Relaxed structures from a DFT study of these cases:
- the reaction OH* + AcOH → OAc* + H2O (AcOH = acetic acid) on wurtzite CoO(0001) with 5.7 bridging OH per nm² (a model of cobalt's native oxide)
- the reaction AcOH → OAc* + H* (by O-H scission; AcOH = acetic acid) on wurtzite CoO(0001) with 5.7 bridging OH per nm² (a model of cobalt's native oxide)
- acetic acid adsorbed on wurtzite CoO(0001) with 5.7 bridging OH per nm² (a model of cobalt's native oxide)

They can include metastable forms and reference structures, such as a clean host or a free molecule. Learned potentials proposed many of the starting structures, and made any amorphous part.

A slab (C2Co48H20O58), relaxed in r2SCAN+rVV10 with the first 40 atoms held:
128
Lattice="12.7368 0 0 -6.3684 11.0304 0 0 0 27.5" pbc="T T F"
H 1.754 0.906 6.001
H 8.122 0.905 6.001
H 0.161 3.662 6
H 6.529 3.664 6.001
H -1.429 6.42 6.001
H 4.937 6.42 6.001
H -3.023 9.176 6.001
H 3.343 9.178 6.001
O 1.616 0.842 6.953
O 7.983 0.842 6.953
O 4.662 0.851 7.036
O 11.029 0.853 7.035
O 0.023 3.598 6.952
O 3.07 3.609 7.035
O 6.391 3.6 6.953
O 9.437 3.61 7.036
O -1.568 6.356 6.953
O 1.477 6.366 7.036
O 4.799 6.357 6.953
O 7.845 6.368 7.035
O -3.161 9.113 6.953
O -0.115 9.124 7.035
O 3.206 9.114 6.953
O 6.253 9.126 7.036
Co -0.131 1.685 7.573
Co 6.238 1.686 7.574
Co -1.722 4.443 7.574
Co 4.645 4.444 7.574
Co -3.314 7.199 7.574
Co 3.053 7.201 7.574
Co -4.906 9.958 7.574
Co 1.46 9.959 7.574
Co 3.228 1.888 7.74
Co 9.595 1.89 7.74
Co 1.635 4.645 7.739
Co 8.002 4.647 7.74
Co 0.044 7.403 7.741
Co 6.411 7.405 7.74
Co -1.55 10.16 7.74
Co 4.818 10.162 7.739
O 6.364 1.793 9.507
O -0.032 1.856 9.542
O -1.678 4.636 9.516
O 4.791 4.55 9.501
O 3.16 7.297 9.516
O -3.276 7.394 9.514
O 1.555 10.066 9.519
O -4.87 10.188 9.528
O 3.223 1.798 9.702
O 9.555 1.903 9.709
O 1.607 4.569 9.684
O 7.94 4.655 9.707
O 0.049 7.302 9.701
O 6.357 7.428 9.696
O -1.545 10.021 9.684
O 4.734 10.197 9.693
Co -0.081 3.716 10.146
Co 4.763 6.386 10.138
Co -1.669 6.483 10.13
Co 3.151 9.143 10.14
Co -3.276 9.243 10.117
Co 7.95 0.879 10.165
Co 6.355 3.616 10.2
Co 4.835 0.85 10.301
Co 1.545 0.967 10.268
Co 3.23 3.674 10.308
Co 11.144 1.005 10.408
Co 9.528 3.751 10.397
Co 1.639 6.394 10.394
Co 7.93 6.501 10.387
Co 0.052 9.135 10.391
Co 6.32 9.279 10.352
O 4.846 6.198 12.038
O -1.759 6.584 12.049
O 3.227 8.953 12.044
O -3.359 9.33 12.04
O 8.003 0.701 12.067
O 6.388 3.397 12.1
O -0.181 3.794 12.062
O 1.626 1.051 12.243
O 4.925 0.662 12.258
O 3.267 3.682 12.261
O 6.237 9.334 12.34
O 11.127 1.083 12.41
O 9.471 3.816 12.396
O 1.703 6.313 12.387
O 7.876 6.564 12.382
O 0.119 9.025 12.394
Co 3.378 1.786 12.741
Co -1.644 4.801 12.843
Co -3.248 7.542 12.808
Co -1.611 9.856 12.821
Co -4.866 10.245 12.821
Co 9.369 1.903 12.886
Co 0.036 2.045 12.893
Co 1.56 4.416 12.872
Co 4.941 4.473 12.92
Co 7.741 4.638 12.876
Co -0.021 7.129 12.876
Co 3.374 7.207 12.851
Co 6.167 7.425 12.856
Co 1.761 9.976 12.854
Co 4.556 10.198 12.871
Co 6.494 1.645 12.982
O 0.988 3.127 14.25
O -0.668 5.839 14.236
O 7.958 1.988 14.301
O 4.498 2.224 14.334
O 6.35 4.831 14.287
O 4.755 7.519 14.257
O -2.309 8.609 14.255
O 3.139 10.294 14.256
H 9.37 0.018 14.84
H -0.094 5.35 14.836
H 6.244 5.639 14.802
H 4.628 8.275 14.841
O -4.328 10.28 14.782
H 1.605 2.694 14.861
H 7.843 2.744 14.888
H -1.738 8.124 14.862
H -3.554 9.667 14.851
H 2.328 0.12 15.152
C 4.089 2.049 15.542
O 2.961 1.595 15.814
H 5.405 3.451 16.446
H 5.944 1.788 16.536
C 5.064 2.429 16.619
H 4.621 2.325 17.605

A slab (C2Co48H20O58), relaxed in r2SCAN+rVV10 with the first 40 atoms held:
128
Lattice="12.7368 0 0 -6.3684 11.0304 0 0 0 27.5" pbc="T T F"
H 1.754 0.906 6.001
H 8.122 0.905 6.001
H 0.161 3.662 6
H 6.529 3.664 6.001
H -1.429 6.42 6.001
H 4.937 6.42 6.001
H -3.023 9.176 6.001
H 3.343 9.178 6.001
O 1.616 0.842 6.953
O 7.983 0.842 6.953
O 4.662 0.851 7.036
O 11.029 0.853 7.035
O 0.023 3.598 6.952
O 3.07 3.609 7.035
O 6.391 3.6 6.953
O 9.437 3.61 7.036
O -1.568 6.356 6.953
O 1.477 6.366 7.036
O 4.799 6.357 6.953
O 7.845 6.368 7.035
O -3.161 9.113 6.953
O -0.115 9.124 7.035
O 3.206 9.114 6.953
O 6.253 9.126 7.036
Co -0.131 1.685 7.573
Co 6.238 1.686 7.574
Co -1.722 4.443 7.574
Co 4.645 4.444 7.574
Co -3.314 7.199 7.574
Co 3.053 7.201 7.574
Co -4.906 9.958 7.574
Co 1.46 9.959 7.574
Co 3.228 1.888 7.74
Co 9.595 1.89 7.74
Co 1.635 4.645 7.739
Co 8.002 4.647 7.74
Co 0.044 7.403 7.741
Co 6.411 7.405 7.74
Co -1.55 10.16 7.74
Co 4.818 10.162 7.739
O 6.326 1.784 9.511
O -0.098 1.904 9.524
O 4.755 4.541 9.51
O -1.641 4.622 9.541
O 3.184 7.293 9.505
O -3.226 7.384 9.526
O 1.571 10.047 9.509
O -4.858 10.177 9.516
O 3.215 1.789 9.7
O 9.5 1.907 9.684
O 1.64 4.55 9.704
O 7.944 4.681 9.696
O 0.038 7.315 9.705
O 6.382 7.43 9.703
O -1.549 10.074 9.698
O 4.766 10.167 9.691
Co 7.918 0.86 10.135
Co 6.356 3.628 10.13
Co 4.786 6.385 10.13
Co 3.171 9.135 10.133
Co -3.262 9.243 10.127
Co 1.497 0.987 10.162
Co -0.049 3.725 10.231
Co -1.648 6.464 10.202
Co 11.091 0.991 10.338
Co 4.806 0.88 10.388
Co 3.233 3.629 10.378
Co 9.524 3.751 10.363
Co 1.647 6.401 10.353
Co 7.965 6.521 10.403
Co 0.042 9.16 10.38
Co 6.357 9.277 10.392
O 7.967 0.645 12.033
O 6.461 3.424 12.029
O 4.886 6.188 12.031
O 3.238 8.93 12.032
O -3.371 9.313 12.041
O 1.4 1.123 12.087
O -0.016 3.821 12.184
O -1.662 6.5 12.151
O 10.974 1.016 12.312
O 9.453 3.775 12.349
O 1.722 6.355 12.332
O 4.859 0.804 12.38
O 3.349 3.53 12.358
O 7.943 6.58 12.402
O 0.082 9.105 12.367
O 6.304 9.345 12.387
Co -0.156 1.993 12.812
Co 4.997 4.439 12.841
Co -1.631 4.692 12.818
Co 3.405 7.194 12.845
Co -4.819 10.344 12.837
Co 3.143 1.664 12.91
Co 6.523 1.683 12.856
Co 9.299 1.87 12.853
Co 1.717 4.492 12.939
Co 7.781 4.662 12.869
Co 0.042 7.21 12.855
Co 6.217 7.427 12.865
Co -3.164 7.558 12.863
Co -1.647 9.945 12.862
Co 1.768 9.945 12.856
Co 4.57 10.154 12.864
O 2.558 0.303 14.21
O 4.786 7.497 14.247
O -2.232 8.653 14.241
O 7.903 1.973 14.262
O 6.361 4.748 14.259
O 3.15 10.233 14.254
O 1.621 3.873 14.748
O -0.228 2.204 14.827
H 7.777 2.743 14.83
O -1.363 4.835 14.779
H 6.219 5.512 14.828
O -0.108 6.703 14.777
H -1.57 8.234 14.801
H 4.644 8.243 14.84
H -3.242 10.842 14.812
H 3.029 10.981 14.849
H 0.606 2.819 14.933
H -0.943 2.818 15.059
H 2.456 3.774 15.214
C -0.63 5.702 15.35
C -0.415 5.553 16.827
H -0.309 4.501 17.086
H 0.459 6.115 17.144
H -1.295 5.94 17.348

A slab (C2Co48H20O58), relaxed in r2SCAN+rVV10 with the first 40 atoms held:
128
Lattice="12.7368 0 0 -6.3684 11.0304 0 0 0 27.5" pbc="T T F"
H 1.754 0.906 6.001
H 8.122 0.905 6.001
H 0.161 3.662 6
H 6.529 3.664 6.001
H -1.429 6.42 6.001
H 4.937 6.42 6.001
H -3.023 9.176 6.001
H 3.343 9.178 6.001
O 1.616 0.842 6.953
O 7.983 0.842 6.953
O 4.662 0.851 7.036
O 11.029 0.853 7.035
O 0.023 3.598 6.952
O 3.07 3.609 7.035
O 6.391 3.6 6.953
O 9.437 3.61 7.036
O -1.568 6.356 6.953
O 1.477 6.366 7.036
O 4.799 6.357 6.953
O 7.845 6.368 7.035
O -3.161 9.113 6.953
O -0.115 9.124 7.035
O 3.206 9.114 6.953
O 6.253 9.126 7.036
Co -0.131 1.685 7.573
Co 6.238 1.686 7.574
Co -1.722 4.443 7.574
Co 4.645 4.444 7.574
Co -3.314 7.199 7.574
Co 3.053 7.201 7.574
Co -4.906 9.958 7.574
Co 1.46 9.959 7.574
Co 3.228 1.888 7.74
Co 9.595 1.89 7.74
Co 1.635 4.645 7.739
Co 8.002 4.647 7.74
Co 0.044 7.403 7.741
Co 6.411 7.405 7.74
Co -1.55 10.16 7.74
Co 4.818 10.162 7.739
O 6.356 1.813 9.519
O -0.081 1.895 9.508
O 4.754 4.531 9.521
O -1.673 4.69 9.511
O 3.162 7.283 9.518
O -3.27 7.404 9.515
O -4.84 10.148 9.52
O 1.575 10.051 9.51
O 3.228 1.773 9.69
O 9.544 1.908 9.696
O 1.638 4.563 9.693
O 7.941 4.677 9.706
O 0.046 7.299 9.707
O 6.338 7.427 9.698
O -1.537 10.065 9.707
O 4.77 10.184 9.698
Co 7.947 0.868 10.123
Co 1.509 0.965 10.137
Co -0.084 3.746 10.11
Co 3.179 9.135 10.123
Co 6.353 3.644 10.179
Co 4.76 6.377 10.158
Co -1.683 6.525 10.207
Co -3.248 9.233 10.181
Co 3.214 3.617 10.348
Co 9.545 3.766 10.348
Co 4.833 0.882 10.363
Co 11.133 0.999 10.383
Co 1.637 6.393 10.403
Co 7.936 6.539 10.398
Co 0.055 9.139 10.384
Co 6.355 9.271 10.39
O 8.019 0.662 12.026
O -0.164 3.837 12.025
O 3.277 8.929 12.024
O 1.408 1.061 12.052
O 6.452 3.512 12.122
O 4.877 6.16 12.065
O -1.77 6.656 12.125
O -3.313 9.299 12.1
O 3.23 3.491 12.326
O 9.516 3.793 12.339
O 4.925 0.844 12.353
O 11.095 1.056 12.376
O 1.716 6.294 12.406
O 7.884 6.618 12.374
O 0.155 9.032 12.372
O 6.319 9.346 12.383
Co 9.381 1.883 12.834
Co -0.044 2.068 12.842
Co 4.879 4.391 12.807
Co 7.839 4.709 12.79
Co -1.636 4.824 12.777
Co 1.807 9.942 12.836
Co -1.55 9.968 12.808
Co -4.793 10.316 12.845
Co 3.156 1.607 12.851
Co 6.594 1.712 12.864
Co 1.561 4.392 12.862
Co -0.016 7.146 12.896
Co 3.394 7.19 12.855
Co 6.198 7.435 12.878
Co 4.602 10.171 12.858
Co -3.231 7.636 13.12
O 2.562 0.318 14.221
O 0.91 3.122 14.244
O 4.762 7.56 14.242
O 3.175 10.26 14.246
O 8.003 1.952 14.261
O -0.654 5.785 14.275
O -2.105 8.943 14.344
H -3.189 10.812 14.737
H 9.393 0.002 14.803
H 1.501 2.647 14.838
H 7.959 2.746 14.803
O 5.176 4.436 14.762
O 7.385 4.829 14.767
H -0.052 5.232 14.789
H 4.612 8.339 14.789
H -2.288 6.073 14.93
O -3.194 6.447 14.85
H 8.859 5.779 15.049
H -1.487 8.588 14.99
C 6.24 4.764 15.338
C 6.175 5.137 16.789
H 5.974 6.211 16.834
H 5.353 4.621 17.279
H 7.119 4.942 17.293

A slab (C2Co48H18O57), relaxed in r2SCAN+rVV10 with the first 40 atoms held:
125
Lattice="12.7368 0 0 -6.3684 11.0304 0 0 0 27.5" pbc="T T F"
H 1.754 0.906 6.001
H 8.122 0.905 6.001
H 0.161 3.662 6
H 6.529 3.664 6.001
H -1.429 6.42 6.001
H 4.937 6.42 6.001
H -3.023 9.176 6.001
H 3.343 9.178 6.001
O 1.616 0.842 6.953
O 7.983 0.842 6.953
O 4.662 0.851 7.036
O 11.029 0.853 7.035
O 0.023 3.598 6.952
O 3.07 3.609 7.035
O 6.391 3.6 6.953
O 9.437 3.61 7.036
O -1.568 6.356 6.953
O 1.477 6.366 7.036
O 4.799 6.357 6.953
O 7.845 6.368 7.035
O -3.161 9.113 6.953
O -0.115 9.124 7.035
O 3.206 9.114 6.953
O 6.253 9.126 7.036
Co -0.131 1.685 7.573
Co 6.238 1.686 7.574
Co -1.722 4.443 7.574
Co 4.645 4.444 7.574
Co -3.314 7.199 7.574
Co 3.053 7.201 7.574
Co -4.906 9.958 7.574
Co 1.46 9.959 7.574
Co 3.228 1.888 7.74
Co 9.595 1.89 7.74
Co 1.635 4.645 7.739
Co 8.002 4.647 7.74
Co 0.044 7.403 7.741
Co 6.411 7.405 7.74
Co -1.55 10.16 7.74
Co 4.818 10.162 7.739
O 6.349 1.772 9.522
O -0.083 1.913 9.506
O 4.764 4.529 9.515
O -1.679 4.659 9.513
O 3.165 7.303 9.512
O -3.272 7.405 9.513
O 1.566 10.086 9.527
O -4.861 10.172 9.511
O 3.226 1.801 9.694
O 9.536 1.917 9.709
O 1.655 4.556 9.703
O 7.939 4.672 9.701
O 0.066 7.317 9.704
O 6.356 7.429 9.699
O -1.538 10.041 9.695
O 4.765 10.187 9.698
Co 1.508 0.988 10.135
Co -0.074 3.756 10.139
Co 4.766 6.38 10.126
Co -1.662 6.507 10.132
Co 3.166 9.152 10.126
Co -3.267 9.25 10.137
Co 7.947 0.887 10.191
Co 6.358 3.618 10.159
Co 4.807 0.858 10.349
Co 11.136 1.008 10.374
Co 3.24 3.634 10.395
Co 9.529 3.771 10.39
Co 1.651 6.393 10.392
Co 7.939 6.517 10.394
Co 0.057 9.151 10.398
Co 6.353 9.276 10.385
O 1.413 1.079 12.047
O 4.847 6.176 12.027
O -1.738 6.623 12.045
O 3.239 8.949 12.03
O 8.054 0.761 12.132
O 6.482 3.41 12.064
O -0.164 3.855 12.054
O -3.361 9.348 12.05
O 4.819 0.742 12.326
O 11.115 1.048 12.363
O 3.316 3.534 12.388
O 9.492 3.852 12.386
O 1.716 6.298 12.388
O 7.904 6.585 12.389
O 0.148 9.084 12.401
O 6.317 9.323 12.379
Co 6.474 1.64 12.811
Co -0.04 2.076 12.847
Co 4.985 4.433 12.849
Co -1.628 4.849 12.85
Co 3.384 7.2 12.839
Co -3.225 7.577 12.849
Co 4.609 10.165 12.841
Co -4.822 10.338 12.849
Co 3.143 1.638 12.88
Co 9.437 1.94 12.867
Co 1.586 4.398 12.867
Co 7.791 4.677 12.897
Co -0.001 7.175 12.874
Co 6.183 7.409 12.867
Co -1.617 9.891 12.859
Co 1.814 9.989 12.881
O 2.509 0.35 14.245
O 0.952 3.107 14.23
O 6.342 4.806 14.237
O -0.643 5.885 14.238
O 4.753 7.509 14.248
O -2.24 8.608 14.235
O 3.231 10.241 14.269
O 6.733 1.629 14.76
O 8.936 2.088 14.79
H 1.522 2.619 14.836
H -0.067 5.393 14.833
H 6.193 5.566 14.81
H -1.662 8.12 14.83
H 4.608 8.282 14.806
H -3.268 10.904 14.838
H 3.203 11.028 14.824
C 7.807 1.923 15.352
C 7.766 2.055 16.849
H 6.759 2.291 17.182
H 8.476 2.809 17.181
H 8.062 1.099 17.291

A slab (C2Co48H18O57), relaxed in r2SCAN+rVV10 with the first 40 atoms held:
125
Lattice="12.7368 0 0 -6.3684 11.0304 0 0 0 27.5" pbc="T T F"
H 1.754 0.906 6.001
H 8.122 0.905 6.001
H 0.161 3.662 6
H 6.529 3.664 6.001
H -1.429 6.42 6.001
H 4.937 6.42 6.001
H -3.023 9.176 6.001
H 3.343 9.178 6.001
O 1.616 0.842 6.953
O 7.983 0.842 6.953
O 4.662 0.851 7.036
O 11.029 0.853 7.035
O 0.023 3.598 6.952
O 3.07 3.609 7.035
O 6.391 3.6 6.953
O 9.437 3.61 7.036
O -1.568 6.356 6.953
O 1.477 6.366 7.036
O 4.799 6.357 6.953
O 7.845 6.368 7.035
O -3.161 9.113 6.953
O -0.115 9.124 7.035
O 3.206 9.114 6.953
O 6.253 9.126 7.036
Co -0.131 1.685 7.573
Co 6.238 1.686 7.574
Co -1.722 4.443 7.574
Co 4.645 4.444 7.574
Co -3.314 7.199 7.574
Co 3.053 7.201 7.574
Co -4.906 9.958 7.574
Co 1.46 9.959 7.574
Co 3.228 1.888 7.74
Co 9.595 1.89 7.74
Co 1.635 4.645 7.739
Co 8.002 4.647 7.74
Co 0.044 7.403 7.741
Co 6.411 7.405 7.74
Co -1.55 10.16 7.74
Co 4.818 10.162 7.739
O 6.351 1.766 9.522
O -0.08 1.907 9.506
O 4.766 4.522 9.515
O -1.676 4.654 9.513
O 3.167 7.296 9.512
O -3.27 7.4 9.513
O 1.57 10.077 9.527
O -4.858 10.166 9.511
O 3.226 1.798 9.694
O 9.538 1.913 9.709
O 1.655 4.551 9.703
O 7.941 4.668 9.702
O 0.067 7.312 9.704
O 6.355 7.425 9.699
O -1.536 10.038 9.695
O 4.766 10.182 9.698
Co 1.51 0.981 10.135
Co -0.072 3.749 10.139
Co 4.767 6.372 10.125
Co -1.661 6.502 10.132
Co 3.169 9.144 10.128
Co -3.264 9.244 10.138
Co 7.95 0.878 10.187
Co 6.362 3.612 10.158
Co 4.808 0.855 10.348
Co 11.137 1.003 10.374
Co 3.241 3.63 10.396
Co 9.532 3.766 10.39
Co 1.652 6.388 10.393
Co 7.939 6.514 10.393
Co 0.058 9.146 10.398
Co 6.354 9.271 10.385
O 1.414 1.072 12.046
O 4.847 6.17 12.027
O -1.738 6.617 12.045
O 3.242 8.945 12.032
O 8.054 0.756 12.128
O 6.484 3.404 12.063
O -0.162 3.85 12.054
O -3.362 9.339 12.052
O 4.817 0.735 12.323
O 11.117 1.044 12.363
O 3.317 3.53 12.389
O 9.492 3.848 12.384
O 1.717 6.296 12.388
O 7.904 6.581 12.388
O 0.147 9.08 12.399
O 6.316 9.319 12.379
Co 6.472 1.63 12.806
Co -0.039 2.071 12.847
Co 4.988 4.426 12.848
Co -1.628 4.843 12.85
Co 3.384 7.193 12.84
Co 4.609 10.162 12.846
Co 3.142 1.632 12.878
Co 9.438 1.935 12.864
Co 1.587 4.394 12.867
Co 7.789 4.673 12.894
Co -0.002 7.17 12.874
Co 6.181 7.405 12.86
Co -3.225 7.57 12.851
Co -1.618 9.885 12.858
Co 1.812 9.986 12.878
Co -4.824 10.332 12.851
O 2.511 0.342 14.245
O 0.957 3.098 14.229
O 6.343 4.801 14.24
O -0.641 5.879 14.238
O 4.755 7.499 14.248
O -2.232 8.599 14.234
O 3.226 10.244 14.266
O 6.734 1.64 14.754
O 8.933 2.118 14.781
H 1.525 2.61 14.835
H -0.068 5.389 14.837
H 6.19 5.572 14.798
H -1.654 8.112 14.831
H 4.614 8.267 14.814
H -3.268 10.896 14.84
H 3.191 11.026 14.828
C 7.797 1.987 15.338
C 7.705 2.294 16.805
H 7.271 3.292 16.899
H 7.03 1.595 17.295
H 8.685 2.289 17.273

A slab (C2Co48H20O58), relaxed in r2SCAN+rVV10 with the first 40 atoms held:
128
Lattice="12.7368 0 0 -6.3684 11.0304 0 0 0 27.5" pbc="T T F"
H 1.754 0.906 6
H 8.122 0.905 6.001
H 0.161 3.662 6
H 6.529 3.664 6.001
H -1.429 6.42 6.001
H 4.937 6.42 6
H -3.023 9.176 6.001
H 3.343 9.177 6.001
O 1.616 0.841 6.953
O 7.983 0.842 6.953
O 4.662 0.851 7.036
O 11.029 0.853 7.035
O 0.023 3.599 6.952
O 3.07 3.609 7.035
O 6.391 3.6 6.953
O 9.437 3.61 7.036
O -1.568 6.356 6.953
O 1.477 6.366 7.035
O 4.799 6.357 6.953
O 7.845 6.368 7.035
O -3.161 9.113 6.953
O -0.115 9.124 7.035
O 3.206 9.114 6.953
O 6.253 9.125 7.036
Co -0.131 1.685 7.573
Co 6.237 1.686 7.574
Co -1.722 4.443 7.574
Co 4.645 4.444 7.574
Co -3.314 7.199 7.574
Co 3.053 7.201 7.574
Co -4.906 9.958 7.574
Co 1.461 9.959 7.574
Co 3.227 1.888 7.74
Co 9.595 1.89 7.74
Co 1.635 4.645 7.739
Co 8.002 4.647 7.74
Co 0.044 7.403 7.741
Co 6.411 7.405 7.739
Co -1.549 10.16 7.74
Co 4.818 10.162 7.739
O 6.338 1.786 9.508
O -0.066 1.917 9.502
O -1.699 4.636 9.523
O 4.752 4.553 9.512
O 3.162 7.306 9.52
O -3.264 7.415 9.512
O 1.57 10.053 9.52
O -4.854 10.176 9.513
O 3.241 1.804 9.7
O 9.538 1.921 9.694
O 1.656 4.562 9.703
O 7.981 4.668 9.707
O 0.051 7.304 9.707
O 6.361 7.431 9.704
O -1.527 10.059 9.701
O 4.77 10.189 9.701
Co 7.952 0.883 10.119
Co 1.519 0.993 10.139
Co 6.366 3.644 10.095
Co -0.076 3.76 10.13
Co 4.765 6.395 10.143
Co -1.673 6.484 10.137
Co 3.176 9.148 10.14
Co -3.255 9.261 10.138
Co 4.82 0.87 10.375
Co 11.136 1.026 10.364
Co 3.24 3.64 10.394
Co 1.643 6.395 10.397
Co 7.95 6.516 10.386
Co 0.053 9.14 10.4
Co 6.36 9.281 10.386
Co 9.536 3.736 10.463
O 7.993 0.713 12.02
O 6.448 3.47 11.997
O -0.146 3.887 12.044
O 1.431 1.095 12.053
O 4.841 6.206 12.051
O -1.769 6.57 12.055
O 3.281 8.989 12.064
O -3.34 9.361 12.052
O 11.124 1.108 12.326
O 4.861 0.765 12.366
O 3.319 3.553 12.391
O 1.728 6.32 12.4
O 7.902 6.568 12.385
O 0.119 9.03 12.407
O 6.335 9.334 12.39
O 9.488 3.72 12.468
Co 6.503 1.709 12.756
Co -0.036 2.102 12.827
Co 4.987 4.453 12.848
Co -3.231 7.578 12.834
Co 1.767 9.986 12.767
Co 4.648 10.23 12.807
Co 3.163 1.654 12.877
Co 1.594 4.417 12.872
Co 7.803 4.648 12.858
Co -1.658 4.79 12.86
Co -0.027 7.127 12.871
Co 3.387 7.234 12.87
Co 6.199 7.423 12.868
Co -1.609 9.903 12.907
Co -4.8 10.353 12.854
Co 9.36 1.767 13.098
O 3.16 10.829 14.025
O 2.54 0.364 14.246
O 0.947 3.126 14.229
O -2.267 8.591 14.244
O 7.707 2.036 14.339
O 6.376 4.715 14.262
O -0.669 5.85 14.251
O 4.785 7.509 14.27
H 1.516 2.631 14.828
H 7.481 2.869 14.778
H -0.084 5.346 14.828
H -1.695 8.075 14.822
H -3.238 10.927 14.847
H 6.252 5.465 14.855
H 4.719 8.218 14.917
H 3.016 10.767 14.987
H 7.163 0.782 15.123
O 0.239 11.007 15.425
H 0.264 8.198 15.921
C 0.933 10.181 16.2
O 2.107 10.343 16.482
C 0.14 8.996 16.662
H -0.921 9.226 16.741
H 0.538 8.634 17.607

A slab (Co48H16O56), relaxed in r2SCAN+rVV10 with the first 40 atoms held:
120
Lattice="12.7368 0 0 -6.3684 11.0304 0 0 0 27.5" pbc="T T F"
H 1.754 0.906 6
H 8.122 0.905 6.001
H 0.161 3.662 6
H 6.529 3.664 6.001
H -1.429 6.42 6.001
H 4.937 6.42 6
H -3.023 9.176 6.001
H 3.343 9.177 6.001
O 1.616 0.841 6.953
O 7.983 0.842 6.953
O 4.662 0.851 7.036
O 11.029 0.853 7.035
O 0.023 3.599 6.952
O 3.07 3.609 7.035
O 6.391 3.6 6.953
O 9.437 3.61 7.036
O -1.568 6.356 6.953
O 1.477 6.366 7.035
O 4.799 6.357 6.953
O 7.845 6.368 7.035
O -3.161 9.113 6.953
O -0.115 9.124 7.035
O 3.206 9.114 6.953
O 6.253 9.125 7.036
Co -0.131 1.685 7.573
Co 6.237 1.686 7.574
Co -1.722 4.443 7.574
Co 4.645 4.444 7.574
Co -3.314 7.199 7.574
Co 3.053 7.201 7.574
Co -4.906 9.958 7.574
Co 1.461 9.959 7.574
Co 3.227 1.888 7.74
Co 9.595 1.89 7.74
Co 1.635 4.645 7.739
Co 8.002 4.647 7.74
Co 0.044 7.403 7.741
Co 6.411 7.405 7.739
Co -1.549 10.16 7.74
Co 4.818 10.162 7.739
O 6.351 1.779 9.513
O -0.084 1.902 9.512
O 4.76 4.537 9.514
O -1.675 4.66 9.512
O 3.168 7.294 9.514
O -3.267 7.419 9.513
O 1.576 10.052 9.514
O -4.86 10.175 9.513
O 3.247 1.793 9.703
O 9.543 1.923 9.702
O 1.656 4.55 9.702
O 7.951 4.681 9.702
O 0.063 7.308 9.703
O 6.359 7.439 9.702
O -1.528 10.066 9.703
O 4.765 10.195 9.702
Co 7.955 0.869 10.132
Co 1.518 0.992 10.135
Co 6.364 3.626 10.132
Co -0.073 3.749 10.134
Co 4.772 6.384 10.133
Co -1.666 6.507 10.135
Co 3.179 9.14 10.134
Co -3.258 9.266 10.135
Co 4.834 0.873 10.392
Co 11.127 1.012 10.393
Co 3.243 3.631 10.392
Co 9.536 3.77 10.393
Co 1.65 6.388 10.392
Co 7.945 6.529 10.392
Co 0.059 9.146 10.393
Co 6.351 9.286 10.393
O 8.048 0.665 12.034
O 6.458 3.421 12.034
O -0.159 3.856 12.049
O 4.866 6.178 12.035
O 3.272 8.936 12.037
O 1.43 1.097 12.05
O -1.751 6.613 12.05
O -3.347 9.37 12.051
O 4.906 0.779 12.39
O 11.086 1.076 12.392
O 3.316 3.536 12.39
O 9.497 3.834 12.392
O 1.725 6.295 12.39
O 7.904 6.59 12.391
O 0.131 9.053 12.39
O 6.308 9.349 12.392
Co 6.575 1.675 12.849
Co -0.04 2.08 12.845
Co 4.986 4.433 12.849
Co -1.63 4.837 12.845
Co 3.395 7.191 12.85
Co -3.223 7.593 12.845
Co 1.8 9.95 12.849
Co -4.819 10.351 12.846
Co 3.176 1.638 12.87
Co 9.37 1.916 12.867
Co 1.587 4.396 12.87
Co 7.78 4.672 12.866
Co -0.004 7.155 12.87
Co 6.188 7.43 12.865
Co -1.6 9.911 12.87
Co 4.591 10.188 12.868
O 2.535 0.352 14.237
O 0.945 3.111 14.237
O -0.644 5.868 14.236
O -2.238 8.624 14.236
O 7.949 1.983 14.256
O 6.36 4.738 14.257
O 4.77 7.493 14.258
O 3.171 10.252 14.259
H 1.521 2.62 14.832
H 7.807 2.742 14.834
H -0.067 5.376 14.831
H 6.218 5.497 14.834
H -1.66 8.133 14.831
H 4.631 8.25 14.839
H -3.256 10.892 14.832
H 3.03 11.01 14.837
